Relaxed point defects in Mg2Ge2As3P (C2)

Each is one defect in a periodic cell, named by the atoms that it adds and removes. Nearby atoms may have rearranged, and its site needn't be the most stable one. Unless it was free, the lattice is the bulk crystal's, which may come from another functional.

One interstitial Se atom (As18Ge12Mg12P6Se, charge -2), loosely relaxed in r2SCAN:
49
Lattice="-3.4533 8.8984 -5.2076 3.4533 8.8984 5.2076 5.5047 0 -10.4165" pbc="T T T"
As 3.497 7.48 -11.952
As 3.104 13.268 -11.802
Mg 1.641 9.155 -11.173
As 5.449 4.354 -10.413
Se 1.105 6.933 -10.361
Mg 3.425 6.064 -9.739
Mg 3.737 11.898 -9.688
As 1.733 10.425 -8.95
Ge 6.04 2.948 -8.502
Ge 5.938 8.831 -8.371
Ge 6.072 14.807 -8.414
P 4.227 1.621 -7.842
P 4.076 7.583 -7.784
P 4.177 13.528 -7.806
Ge 2.288 2.776 -7.177
Ge 2.22 8.845 -7.17
Ge 2.18 14.683 -7.241
As 0.368 7.359 -6.63
As 6.6 10.373 -6.579
Mg 4.584 5.919 -5.944
Mg -1.557 8.928 -5.922
Mg 4.641 11.926 -5.891
As 2.731 4.176 -5.265
As 2.738 10.249 -5.224
As 1.509 15.268 -4.985
Mg 0.923 5.931 -4.519
Mg 7.173 8.893 -4.503
Mg 0.958 12.17 -4.512
As 5.219 7.348 -3.876
As -0.964 10.509 -3.927
As -1.037 4.394 -3.753
As 5.106 13.196 -3.678
Ge 3.182 2.798 -3.339
Ge 3.394 8.837 -3.334
Ge 3.193 14.73 -3.258
P 1.315 1.552 -2.661
P 1.58 7.583 -2.679
P 1.395 13.373 -2.32
Ge -0.237 8.925 -2.194
Ge -0.468 2.91 -1.924
Ge -0.487 14.673 -1.899
As 3.718 4.3 -1.591
As 3.924 10.2 -1.399
Mg 1.942 5.962 -0.7
Mg 1.968 11.737 -0.557
As 0.028 10.123 -0.018
As 0.054 16.097 0.002
Mg 4.262 8.786 0.731
As 2.236 7.317 1.505

One interstitial Se atom (As18Ge12Mg12P6Se), loosely relaxed in r2SCAN:
49
Lattice="-3.4533 8.8984 -5.2076 3.4533 8.8984 5.2076 5.5047 0 -10.4165" pbc="T T T"
As 3.148 7.354 -11.839
As 3.185 13.316 -11.801
Mg 1.18 8.865 -11.085
As 5.511 4.153 -10.374
Mg 3.808 6.005 -9.723
Mg 3.691 11.836 -9.72
As 1.71 10.323 -8.99
As 1.847 4.575 -8.832
Ge 6.027 14.831 -8.511
Ge 6.009 2.848 -8.366
Ge 6.057 8.849 -8.441
P 4.172 13.564 -7.938
P 4.143 1.582 -7.758
P 4.25 7.535 -7.793
Ge 2.299 8.684 -7.295
Ge 2.271 2.838 -7.168
Ge 2.294 14.738 -7.189
As 0.385 7.321 -6.68
As 0.408 13.304 -6.664
As 6.685 10.338 -6.639
Mg 5.163 12.33 -6.065
Mg 4.616 5.875 -5.907
Mg -1.457 8.963 -5.871
As 2.755 4.187 -5.203
As 2.779 16.053 -5.205
As 2.021 9.523 -5.035
Se 3.382 11.43 -4.649
Mg 0.875 5.89 -4.516
Mg 7.039 8.933 -4.466
Mg 0.895 12.022 -4.488
As 5.099 7.325 -3.786
As -1.027 10.366 -3.725
Ge 3.281 2.871 -3.234
Ge 3.241 14.71 -3.236
Ge 3.15 8.555 -3.076
P 1.444 1.6 -2.598
P 1.349 13.521 -2.549
P 1.287 7.312 -2.44
Ge -0.413 2.88 -2
Ge -0.466 8.769 -1.945
Ge -0.464 14.825 -1.899
As 3.848 10.243 -1.41
Mg 1.893 11.824 -0.746
Mg 1.887 5.812 -0.549
As 0.037 10.144 -0.006
As 0.039 16.241 0.004
Mg 4.39 8.863 0.733
As 2.339 13.271 1.387
As 2.396 7.366 1.455

One interstitial Se atom (As18Ge12Mg12P6Se, charge -1, atomic moments summing to 0.5 μB), relaxed in r2SCAN:
49
Lattice="-3.4533 8.8984 -5.2076 3.4533 8.8984 5.2076 5.5047 0 -10.4165" pbc="T T T"
Se 1.952 10.346 -13.323
As 3.272 13.361 -11.878
As 3.169 7.235 -11.808
Mg 1.219 8.878 -11.148
As 5.338 10.052 -10.375
Mg 3.575 11.877 -9.753
Mg 3.593 5.865 -9.642
As 1.655 10.314 -9.006
Ge 5.996 14.715 -8.452
Ge 5.992 8.802 -8.415
P 4.149 7.49 -7.796
P 4.146 13.429 -7.813
P 3.172 1.211 -7.6
Ge 2.325 8.819 -7.182
Ge 2.297 14.707 -7.152
Ge 1.909 2.959 -6.976
As 0.423 7.429 -6.595
As 6.67 10.331 -6.638
As 0.496 13.198 -6.527
Mg 4.621 5.82 -5.957
Mg 4.774 11.904 -5.88
Mg -1.508 8.997 -5.81
As 3.009 10.101 -5.236
As 2.78 16.122 -5.205
As 2.722 4.259 -5.103
Mg 0.824 5.931 -4.484
Mg 7.03 8.862 -4.516
Mg 1.278 11.857 -4.442
As 5.095 7.205 -3.81
As -0.573 10.237 -3.741
As 5.018 13.31 -3.684
Ge 3.262 2.863 -3.168
Ge 3.28 8.733 -3.24
Ge 3.219 14.843 -3.195
P 1.397 1.599 -2.584
P 1.473 7.42 -2.558
P 1.371 13.594 -2.593
Ge -0.473 2.905 -2.09
Ge -0.416 8.644 -1.926
Ge -0.438 14.897 -1.907
As 3.521 10.307 -1.379
Mg 1.521 11.823 -0.798
Mg 1.977 5.865 -0.655
As -0.073 4.349 -0.199
As 0.064 16.19 0.065
Mg 4.351 8.932 0.674
As 2.287 13.23 1.266
As 2.379 7.401 1.428
Ge 1.365 3.341 1.562
